Relaxed structures from a DFT study of a free-standing (110) film of 18 cation layers cut from anatase (I41/amd) TiO2; bare

They can include metastable forms, forms that only their symmetry keeps from distorting, and reference structures, such as a clean host or a free molecule. Many lattices were held, and may come from another functional. Learned potentials proposed many of the starting structures, and made any amorphous part.

A film (36 O and 18 Ti atoms), relaxed in r2SCAN+rVV10:
54
Lattice="5.3382 0 0 2.6691 4.7649 0 0 0 37.2" pbc="T T F"
O 2.929 1.796 7.014
O 5.373 3.04 7.287
Ti 2.603 0.061 7.6
Ti 3.971 2.432 8.377
O 3.699 4.486 8.408
O 3.78 0.447 8.879
O 5.356 2.014 9.882
O 2.658 2.845 9.866
Ti 5.305 0.042 10.042
O 1.4 0.397 11.189
Ti 1.342 2.394 11.176
O 6.742 4.358 11.374
O 2.662 1.965 12.583
O 5.319 2.771 12.575
Ti 5.327 4.761 12.647
Ti 3.995 2.379 13.891
O 3.96 4.368 13.897
O 3.959 0.399 13.973
O 5.335 1.984 15.255
O 2.664 2.789 15.265
Ti 7.992 4.764 15.292
O 1.335 0.395 16.588
Ti 6.666 2.38 16.576
O 6.671 4.362 16.613
O 2.659 1.976 17.931
O 5.33 2.777 17.933
Ti 5.326 4.761 17.953
Ti 3.994 2.378 19.248
O 3.993 0.398 19.27
O 3.991 4.362 19.268
O 5.317 1.979 20.613
O 2.649 2.776 20.588
Ti 7.992 4.759 20.624
O 1.317 0.389 21.945
Ti 6.667 2.374 21.909
O 6.657 4.349 21.936
O 2.694 1.973 23.228
O 5.361 2.77 23.303
Ti 5.326 4.758 23.31
O 3.99 0.407 24.618
Ti 3.994 2.375 24.554
O 4.002 4.366 24.626
O 2.579 2.779 25.827
O 5.252 1.975 26.011
Ti 7.98 4.743 26.025
Ti 1.347 2.33 27.158
O 1.298 0.359 27.318
O 6.665 4.293 27.336
O 2.87 1.928 28.325
O 5.621 2.652 28.791
Ti 5.352 4.707 28.824
Ti 4.049 2.314 29.602
O 3.951 4.101 29.915
O 3.727 0.578 30.186
